Relaxed surfaces of Sc8C2N3 (C2/m)

Miller indices refer to the conventional cell with roughly a = 11.3 Å, b = 6.5 Å, c = 5.6 Å, beta = 109.2°. A slab's termination, or an adsorbate's site, needn't be the most stable one. Unless it was free, the lattice is the bulk crystal's, which may come from another functional.

A (001) slab (4 C, 6 N and 16 Sc atoms), relaxed in r2SCAN with the first 13 atoms held:
26
Lattice="6.5197 0 0 -3.2507 5.6515 0 0 0 24.1623" pbc="T T F"
Sc 1.607 2.842 9.902
Sc -1.631 2.906 9.995
Sc -3.208 5.627 10.014
Sc -0.063 5.616 9.995
N -1.65 4.725 11.392
Sc 1.582 0.893 12.789
Sc -0.092 3.824 12.77
Sc 3.283 3.835 12.789
Sc 4.864 0.958 12.882
C 1.603 2.844 14.032
N 3.22 0.026 14.052
C 6.469 0.029 14.072
N 4.852 2.848 14.052
Sc -0.006 1.86 7.5
Sc -1.67 4.737 7.501
Sc 1.654 4.73 7.5
Sc 3.238 1.898 7.569
C -0.012 3.778 8.622
N 1.613 0.949 8.71
C 4.875 0.951 8.659
N 3.251 3.78 8.71
Sc 3.2 1.92 15.125
Sc -0.035 2.043 15.322
Sc -1.555 4.671 15.343
Sc 1.48 4.663 15.322
N -0.06 3.806 16.31

A (20-1) slab (6 C, 9 N and 24 Sc atoms), relaxed in r2SCAN with the first 13 atoms held:
39
Lattice="6.5289 0 0 -3.2644 6.5346 0 0 0 26.5425" pbc="T T F"
Sc 3.264 3.137 12.045
Sc 0 0.077 12.112
N 1.634 1.629 12.144
N 4.894 1.629 12.144
Sc 3.264 0.121 12.244
Sc 0 3.181 12.176
C 3.264 0.013 14.444
Sc 1.565 1.582 14.386
Sc 4.963 1.582 14.386
N 0 3.258 14.442
C 3.264 6.503 14.439
Sc -1.565 4.934 14.498
Sc 1.565 4.934 14.498
Sc 0 6.371 7.487
Sc 3.264 3.407 7.632
N -1.614 4.949 7.6
N 1.614 4.949 7.6
Sc 0 3.425 7.666
Sc 3.264 6.421 7.722
C 3.264 3.247 9.806
C 0 3.293 9.833
Sc -1.681 4.859 9.838
Sc 1.681 4.859 9.838
N 3.264 6.53 9.83
Sc 1.566 1.679 9.892
Sc 4.963 1.679 9.892
Sc 0 3.312 16.714
N -1.637 4.883 16.741
N 1.637 4.883 16.741
Sc 3.264 6.396 16.652
Sc 3.264 3.376 16.835
Sc 0 6.435 16.783
N 3.264 0 18.937
C 0 3.188 18.933
C 3.264 3.248 18.974
Sc -1.538 4.801 18.975
Sc 1.538 4.801 18.975
Sc 1.715 1.666 19.088
Sc 4.814 1.666 19.088

A (221) slab (10 C, 15 N and 40 Sc atoms), relaxed in r2SCAN:
65
Lattice="6.5197 0 0 0.0672 13.0202 0 0 0 24.3152" pbc="T T F"
Sc 1.687 11.632 7.409
Sc 4.837 4.871 7.531
C 6.518 0.02 7.566
N 3.295 3.291 7.635
Sc 1.742 4.889 7.554
N 3.301 6.431 7.646
C 6.536 6.42 7.583
Sc 1.644 7.945 7.593
Sc 4.938 7.912 7.612
N 3.245 0.017 7.652
Sc 1.693 1.619 7.679
Sc 4.794 1.607 7.663
Sc 4.944 11.559 7.654
Sc 3.292 0.035 9.848
Sc 6.464 0.047 9.792
Sc 3.292 6.627 9.814
C 1.665 8.128 9.784
N 4.923 8.114 9.806
N 4.94 11.402 9.802
C 1.614 1.628 9.889
N 4.882 1.637 9.873
Sc 3.249 3.179 9.883
Sc 6.551 6.573 9.876
Sc 3.351 9.731 9.874
Sc 6.5 9.737 9.854
Sc 6.528 3.143 9.956
Sc 4.883 1.773 12.093
Sc 1.599 8.175 12.052
Sc 4.99 8.162 12.065
C 3.287 9.748 12.126
N 6.558 9.765 12.124
Sc 4.927 11.284 12.11
Sc 1.629 1.744 12.206
C 3.269 3.28 12.189
N 6.518 3.263 12.191
N 6.538 6.514 12.158
Sc 1.674 11.255 12.222
Sc 1.566 4.865 12.25
Sc 4.957 4.853 12.263
Sc 3.205 3.297 14.442
Sc 6.525 6.454 14.439
Sc 3.307 9.849 14.432
Sc 6.548 9.885 14.359
N 1.674 11.391 14.442
C 4.943 11.4 14.426
N 1.616 1.626 14.513
Sc 0.056 3.291 14.462
N 1.633 4.914 14.509
C 4.891 4.9 14.531
Sc 3.265 6.401 14.501
Sc 0.092 12.981 14.523
Sc 3.264 12.993 14.467
Sc 4.864 11.409 16.636
Sc 1.613 1.469 16.661
Sc 1.618 5.116 16.703
Sc 4.913 5.083 16.723
N 3.255 6.597 16.669
C 6.54 6.608 16.732
N 3.262 9.737 16.68
Sc 1.762 11.421 16.652
N 3.312 13.011 16.663
C 6.558 13.008 16.749
Sc 4.814 8.139 16.761
Sc 1.72 8.157 16.785
Sc 4.869 1.396 16.907

A (111) slab (6 C, 9 N and 24 Sc atoms), relaxed in r2SCAN:
39
Lattice="6.5197 0 0 1.6681 8.4599 0 0 0 24.6556" pbc="T T F"
Sc 1.657 4.459 7.613
Sc 4.903 4.477 7.561
C 3.265 3.081 7.929
N 6.55 3.091 8.001
Sc 1.564 1.539 8.32
Sc 4.998 1.553 8.341
N 0.022 0.107 8.861
Sc 3.211 6.932 9.272
Sc 6.614 6.927 9.277
N 1.654 5.341 9.606
C 4.909 5.342 9.571
Sc 3.283 3.846 10.126
Sc 6.536 3.889 10.057
Sc 6.505 0.546 11.031
Sc 3.256 0.535 11.109
N 3.288 7.518 11.434
C 6.534 7.5 11.434
Sc 1.72 5.968 11.808
Sc 4.848 5.974 11.78
N 3.269 4.394 12.328
Sc 4.818 2.821 12.847
Sc 1.69 2.814 12.876
N 3.25 1.27 13.221
C 6.524 1.288 13.221
Sc 3.282 8.253 13.547
Sc 6.553 8.243 13.625
Sc 3.255 4.942 14.53
Sc 6.522 4.899 14.599
N 4.884 3.447 15.049
C 1.629 3.446 15.085
Sc 3.327 1.856 15.384
Sc 6.444 1.861 15.379
N 4.848 0.221 15.794
Sc 1.54 7.235 16.314
Sc 4.974 7.25 16.336
C 3.273 5.707 16.727
N 6.508 5.697 16.654
Sc 4.881 4.329 17.042
Sc 1.635 4.312 17.094
